Relaxed point defects in Ga7AlO12 (P-1)

Each is one defect in a periodic cell, named by the atoms that it adds and removes. Nearby atoms may have rearranged, and its site needn't be the most stable one. Unless it was free, the lattice is the bulk crystal's, which may come from another functional.

One interstitial O atom (Al4Ga28O49), relaxed in r2SCAN with the lattice free:
81
Lattice="4.5747 -7.0934 0.0646 0.7419 5.2729 -7.9833 19.4643 -7.2193 0.1576" pbc="T T T"
O 8.798 -3.17 -7.747
O 16.339 -3.302 -7.596
Ga 7.561 -1.488 -7.617
Ga 20.526 -4.3 -7.453
Ga 13.086 -4.193 -7.538
O 6.598 0.204 -7.506
Ga 15.066 -1.579 -7.378
O 18.664 -6.973 -7.323
O 3.827 1.092 -6.986
O 15.891 -6.096 -6.915
O 6.138 -2.542 -6.857
O 13.575 -2.606 -6.753
O 10.799 -1.632 -6.375
Ga 4.359 2.742 -6.372
Al 9.872 0.028 -6.296
O 22.851 -8.774 -6.219
O 13.237 -5.457 -6.172
Ga 16.443 -4.502 -6.189
Al 21.907 -7.138 -6.113
O 20.7 -5.534 -6.046
O 8.255 -0.898 -5.736
Ga 6.94 0.776 -5.701
O 20.293 -8.064 -5.554
Ga 4.989 -1.931 -5.557
Ga 18.972 -6.422 -5.469
O 10.562 -4.612 -5.519
Ga 12.389 -1.958 -5.518
O 18.058 -4.724 -5.359
O 7.858 -3.726 -4.961
O 15.307 -3.791 -4.943
O 5.548 -0.309 -4.89
O 17.518 -7.457 -4.737
O 14.839 -6.5 -4.518
O 2.785 0.58 -4.488
Ga 8.424 -2.096 -4.303
Ga 1.855 2.289 -4.302
Ga 13.863 -4.835 -4.249
Ga 20.426 -9.299 -4.142
O 12.569 -3.182 -4.122
O 5.158 -3.149 -4.139
O 12.108 -5.71 -3.805
Ga 10.881 -4.112 -3.666
O 19.631 -5.847 -3.602
Ga 4.354 0.253 -3.604
Ga 16.283 -6.904 -3.451
Ga 22.917 -11.312 -3.437
O 9.976 -2.431 -3.367
O 22.001 -9.598 -3.266
O 7.243 -1.529 -3.007
O 19.238 -8.652 -2.91
O 9.494 -5.216 -2.876
O 16.899 -5.292 -2.786
Ga 12.207 -6.925 -2.426
O 6.754 -4.294 -2.385
O 14.224 -4.232 -2.426
Ga 5.801 -2.596 -2.268
Ga 17.822 -9.709 -2.171
Ga 19.803 -7.071 -2.196
O 14.05 -6.71 -2.157
O 4.508 -0.954 -2.177
O 16.497 -8.131 -2.03
O 11.565 -3.593 -1.666
O 4.081 -3.492 -1.709
Ga 8.361 -4.619 -1.555
Al 2.871 -1.887 -1.641
Al 14.99 -9.191 -1.466
O 1.939 -0.237 -1.538
Ga 20.317 -11.781 -1.423
O 13.946 -7.687 -1.096
O 11.225 -6.441 -0.977
O 18.629 -6.498 -0.905
O 8.954 -3.031 -0.869
O 20.936 -10.145 -0.784
O 6.155 -2.07 -0.437
O 18.187 -9.238 -0.308
Ga 11.765 -4.83 -0.274
Ga 4.232 -4.741 -0.325
Ga 9.767 -7.485 -0.223
Ga 17.22 -7.564 -0.127
O 8.519 -5.815 -0.122
O 15.949 -5.882 -0.031
